Relaxed crystal structures

TiGe2 (P6222), relaxed in r2SCAN:
{"group": "P6_222", "cell": {"a": 4.918, "c": 6.787}, "sites": [["Ti", "3c", 0.5, 0, 0], ["Ge", "6i", 0.1661, 0.3322, 0]]}

TiGe2 (P6222), relaxed in PBEsol:
{"group": "P6_222", "cell": {"a": 4.881, "c": 6.752}, "sites": [["Ti", "3c", 0.5, 0, 0], ["Ge", "6i", 0.1666, 0.3332, 0]]}

NbGe2 (Cmcm), relaxed in r2SCAN:
{"group": "Cmcm", "cell": {"a": 3.684, "b": 14.843, "c": 3.68}, "sites": [["Nb", "4c", 0, 0.1123, 0.25], ["Ge", "4c", 0, 0.4387, 0.25], ["Ge", "4c", 0, 0.7501, 0.25]]}

PaGe2 (Cmmm), relaxed in r2SCAN:
{"group": "Cmmm", "cell": {"a": 4.006, "b": 15.636, "c": 4.06}, "sites": [["Pa", "4j", 0, 0.1381, 0.5], ["Ge", "4i", 0, 0.3046, 0], ["Ge", "2a", 0, 0, 0], ["Ge", "2c", 0.5, 0, 0.5]]}

NbGe2 (I4/mmm), no spin, relaxed in r2SCAN:
{"group": "I4/mmm", "cell": {"a": 3.387, "c": 8.509}, "sites": [["Nb", "2a", 0, 0, 0], ["Ge", "4e", 0, 0, 0.3364]]}

RhGe2 (C2/m), relaxed in r2SCAN:
{"group": "C2/m", "cell": {"a": 8.641, "b": 3.468, "c": 7.51, "beta": 120.07}, "sites": [["Rh", "4i", 0.1544, 0, 0.1998], ["Ge", "4i", 0.1569, 0, 0.5463], ["Ge", "4i", 0.4041, 0, 0.1067]]}
